Relaxed surfaces of HfAs2O5 (Pbcn)

Miller indices refer to the conventional cell with roughly a = 7.2 Å, b = 10.7 Å, c = 6.0 Å. A slab's termination, or an adsorbate's site, needn't be the most stable one. Unless it was free, the lattice is the bulk crystal's, which may come from another functional.

A (001) slab (16 As, 8 Hf and 40 O atoms), relaxed in r2SCAN:
64
Lattice="6.9903 0 0 0 10.5567 0 0 0 27.0535" pbc="T T F"
As 4.567 1.503 7.383
As 5.918 6.781 7.383
O 5.929 0.713 8.167
O 4.633 3.072 8.224
O 4.556 5.992 8.167
O 5.853 8.35 8.224
O 3.154 0.822 8.311
O 0.341 6.1 8.311
Hf 3.579 4.52 9.079
Hf 6.906 9.798 9.079
O 2.162 3.078 9.447
O 1.333 8.356 9.447
As 2.781 1.514 9.938
As 0.714 6.792 9.938
O 1.187 0.595 10.174
O 2.308 5.873 10.174
As 6.284 3.744 10.678
As 4.201 9.023 10.678
O 4.524 4.51 10.856
O 5.961 9.789 10.856
O 5.918 2.178 11.348
O 4.568 7.456 11.348
Hf 0.173 0.733 12.009
Hf 3.322 6.011 12.009
O 0.013 4.497 12.13
O 3.482 9.775 12.13
O 1.353 2.188 12.655
O 2.142 7.467 12.655
O 2.414 4.587 13.329
O 1.081 9.865 13.329
As 4.325 1.632 13.54
As 0.83 3.647 13.513
As 6.16 6.91 13.54
As 2.665 8.925 13.513
O 5.909 0.692 13.725
O 4.576 5.97 13.725
O 4.849 3.09 14.398
O 5.637 8.368 14.398
O 3.509 0.782 14.923
O 6.977 6.06 14.923
Hf 3.668 4.545 15.045
Hf 6.817 9.824 15.045
O 2.422 3.101 15.706
O 1.073 8.379 15.706
O 1.029 0.768 16.197
O 2.466 6.046 16.197
As 2.789 1.534 16.376
As 0.706 6.812 16.376
O 4.682 4.684 16.879
O 5.804 9.962 16.879
As 6.276 3.765 17.116
As 4.209 9.043 17.116
O 5.658 2.201 17.606
O 4.828 7.479 17.606
Hf 0.084 0.759 17.975
Hf 3.411 6.037 17.975
O 6.649 4.456 18.743
O 3.836 9.735 18.743
O 1.138 2.207 18.829
O 2.358 7.485 18.829
O 2.434 4.565 18.887
O 1.061 9.843 18.887
As 1.072 3.775 19.671
As 2.423 9.054 19.671

A (101) slab (24 As, 12 Hf and 60 O atoms), relaxed in r2SCAN:
96
Lattice="9.3274 0 0 0 10.5567 0 0 0 29.6986" pbc="T T F"
As 5.53 3.528 7.814
O 4.51 2.104 7.911
As 1.209 1.514 8.325
O 8.949 0.696 8.478
O 7.218 2.983 8.616
O 6.363 0.361 9.038
O 0.725 2.983 9.133
O 4.729 4.427 9.108
O 0.785 5.966 9.154
Hf 8.756 4.571 9.328
O 7.189 5.726 9.321
Hf 4.472 0.823 9.469
As 2.247 6.882 9.52
O 2.286 0.72 9.64
As 7.674 1.375 9.565
O 1.549 8.416 10.067
As 3.954 3.829 10.631
O 4.801 2.244 10.692
O 5.452 7.591 10.936
As 8.189 9.069 10.942
O 4.148 9.9 10.916
Hf 6.699 6.088 11.186
O 2.599 6.183 11.161
O 8.43 4.518 11.294
Hf 2.091 9.832 11.348
O 8.129 7.474 11.648
O 5.152 4.67 11.674
O 6.76 9.786 11.778
As 5.216 8.901 12.086
O 0.1 9.915 12.054
As 0.478 3.729 12.273
O 9.019 2.194 12.51
As 1.918 6.775 12.731
O 2.581 8.396 12.66
O 2.19 0.695 13.017
As 6.406 1.66 13.157
O 3.533 3.129 13.291
O 6.424 6.021 13.398
O 4.884 0.782 13.596
Hf 0.206 0.71 13.773
O 0.108 4.51 13.827
Hf 4.878 4.592 13.772
O 3.177 5.963 13.859
O 6.165 3.118 14.139
As 3.376 1.599 14.154
As 7.741 6.914 14.3
O 7.481 0.739 14.357
O 6.822 8.391 14.658
O 0.717 2.165 15.04
O 0.057 9.818 15.342
As 9.125 3.643 15.399
As 4.162 8.957 15.545
O 1.374 7.439 15.559
O 4.362 4.593 15.84
Hf 2.661 5.964 15.927
O 7.431 6.047 15.871
Hf 7.332 9.847 15.926
O 2.654 9.774 16.102
O 1.115 4.535 16.3
O 4.006 7.428 16.408
As 1.132 8.897 16.541
O 5.349 9.862 16.682
O 4.958 2.161 17.039
As 5.62 3.782 16.967
O 7.847 8.362 17.188
As 7.061 6.828 17.425
O 7.439 0.642 17.645
As 2.322 1.656 17.612
O 0.779 0.771 17.92
O 2.386 5.886 18.025
O 8.737 3.083 18.05
Hf 5.448 0.725 18.351
O 8.436 6.039 18.405
O 4.939 4.374 18.538
Hf 0.84 4.468 18.513
O 3.391 0.657 18.783
As 8.677 1.488 18.757
O 2.087 2.966 18.762
O 2.737 8.313 19.007
As 3.585 6.728 19.068
O 5.99 2.14 19.632
As 9.192 9.181 20.134
O 5.252 9.837 20.059
As 5.292 3.675 20.179
Hf 3.066 9.734 20.229
O 0.35 4.831 20.378
Hf 8.11 5.985 20.371
O 6.754 4.591 20.545
O 2.809 6.13 20.591
O 6.814 7.573 20.565
O 1.176 10.196 20.661
O 0.321 7.574 21.082
O 7.917 9.861 21.221
As 6.329 9.042 21.374
O 3.028 8.453 21.787
As 2.009 7.028 21.885

A (111) slab (24 As, 12 Hf and 60 O atoms), relaxed in r2SCAN:
96
Lattice="9.3274 0 0 4.0887 11.5266 0 0 0 27.1786" pbc="T T F"
As 3.402 3.488 7.78
O 8.001 0.782 8.073
O 3.563 9.747 8.092
As 4.262 11.379 8.059
O 5.033 0.966 8.33
O 2.427 4.825 8.322
O 5.979 7.978 8.257
As 10.2 8.764 8.327
O 8.691 7.838 8.523
O 2.56 2.231 8.67
Hf 6.635 1.955 8.825
O 5.128 3.74 8.765
Hf 4.151 8.072 8.962
O 7.31 10.173 8.99
As 8.366 5.06 9.178
O 11.39 7.545 9.176
As 7.225 8.449 9.441
O 7.926 3.401 9.453
O 9.987 9.921 9.628
O 6.83 5.729 9.815
Hf 8.571 11.383 9.844
O 4.67 11.47 9.841
O 4.236 6.119 9.92
Hf 2.187 5.661 10.173
As 5.379 4.776 10.302
As 1.887 2.356 10.36
O 4.533 8.913 10.64
O 6.319 1.266 10.662
O 9.466 5.396 10.658
O 2.723 3.836 10.842
O 3.101 1.129 10.949
As 3.904 10.494 11.136
As 7.657 1.654 11.888
O 8.406 10.63 11.936
O 11.437 6.35 12.202
O 8.914 7.965 12.162
As 9.801 9.498 12.328
O 5.138 10.699 12.469
O 6.944 3.058 12.662
As 6.219 7.121 12.71
Hf 9.403 6.141 12.767
Hf 2.852 0.349 12.871
O 4.724 6.134 12.938
O 7.188 0.392 13.056
O 1.49 1.866 13.088
O 7.4 5.837 13.396
O 3.402 8.496 13.376
As 4.339 3.287 13.505
As 3.2 6.759 13.674
O 4.136 1.549 13.802
O 9.466 4.208 13.782
O 6.049 8.179 14.091
O 9.678 9.654 14.123
O 2.814 3.911 14.241
Hf 4.687 9.697 14.308
Hf 7.463 3.904 14.412
As 1.319 2.924 14.468
O 9.923 6.988 14.516
O 6.49 10.873 14.71
As 7.066 0.547 14.851
O 7.952 2.081 15.017
O 5.429 3.695 14.976
O 12.549 10.942 15.243
As 9.209 8.391 15.29
As 7.724 11.078 16.043
O 4.438 8.917 16.23
O 4.816 6.209 16.336
O 3.005 1.133 16.539
O 7.4 4.649 16.521
O 10.547 8.779 16.517
As 5.652 7.689 16.818
As 2.16 5.269 16.876
Hf 5.351 4.384 17.005
O 3.302 3.926 17.259
O 6.958 10.102 17.338
Hf 12.384 10.189 17.335
O 10.036 4.317 17.364
O 6.879 0.125 17.55
As 9.641 1.596 17.738
O 8.94 6.644 17.725
O 5.476 2.501 18.003
As 8.501 4.986 18
Hf 3.388 1.974 18.216
O 4.317 11.399 18.188
O 2.41 6.305 18.413
Hf 10.232 8.09 18.354
O 4.979 7.814 18.509
O 8.175 2.207 18.656
O 11.833 9.08 18.848
As 6.666 1.281 18.852
O 1.56 2.067 18.921
O 5.111 5.221 18.857
O 3.976 0.298 19.087
O 8.865 9.263 19.105
As 7.365 10.193 19.12
As 4.137 6.557 19.398
